Relaxed structures: ZrNi6Al

One point defect at a time was put into ZrNi6Al: Ni vacancy (next to 4 Al and 8 Ni); Zr vacancy. The perfect cell has 32 atoms. Its lattice was held, and the atoms relaxed.

A neutral Ni vacancy (next to 4 Al and 8 Ni) in ZrNi6Al (P4/mmm), 32-atom cell, relaxed in r2SCAN:
{"group": "I4/mmm", "cell": {"a": 7.329, "c": 14.134}, "sites": [["Al", "8h", 0.2499, 0.2499, 0], ["Ni", "2a", 0, 0, 0], ["Ni", "4c", 0, 0.5, 0], ["Ni", "4d", 0, 0.5, 0.25], ["Ni", "4e", 0, 0, 0.2519], ["Ni", "16n", 0, 0.2475, 0.3843], ["Ni", "16n", 0, 0.2501, 0.1169], ["Zr", "8f", 0.25, 0.25, 0.25]]}

A neutral Ni vacancy (next to 4 Al and 8 Ni) in ZrNi6Al (P4/mmm), 32-atom cell, relaxed in PBEsol:
{"group": "I4/mmm", "cell": {"a": 7.289, "c": 14.149}, "sites": [["Al", "8h", 0.2493, 0.2493, 0.5], ["Ni", "2a", 0, 0, 0], ["Ni", "4c", 0, 0.5, 0], ["Ni", "4d", 0, 0.5, 0.25], ["Ni", "4e", 0, 0, 0.2518], ["Ni", "16n", 0, 0.2478, 0.3832], ["Ni", "16n", 0, 0.2501, 0.1176], ["Zr", "8f", 0.25, 0.25, 0.25]]}

A neutral Zr vacancy in ZrNi6Al (P4/mmm), 32-atom cell, spin-polarized, relaxed in r2SCAN:
{"group": "I4/mmm", "cell": {"a": 7.329, "c": 14.134}, "sites": [["Al", "4d", 0, 0.5, 0.25], ["Al", "4e", 0, 0, 0.2522], ["Ni", "8f", 0.25, 0.25, 0.25], ["Ni", "8h", 0.2372, 0.2372, 0], ["Ni", "16n", 0, 0.2414, 0.1299], ["Ni", "16n", 0, 0.2516, 0.3678], ["Zr", "2b", 0, 0, 0.5], ["Zr", "4c", 0, 0.5, 0]]}

A neutral Zr vacancy in ZrNi6Al (P4/mmm), 32-atom cell, spin-polarized, relaxed in PBEsol:
{"group": "I4/mmm", "cell": {"a": 7.289, "c": 14.149}, "sites": [["Al", "4d", 0, 0.5, 0.25], ["Al", "4e", 0, 0, 0.2517], ["Ni", "8f", 0.25, 0.25, 0.25], ["Ni", "8h", 0.2372, 0.2372, 0], ["Ni", "16n", 0, 0.2422, 0.1296], ["Ni", "16n", 0, 0.2512, 0.3685], ["Zr", "2b", 0, 0, 0.5], ["Zr", "4c", 0, 0.5, 0]]}
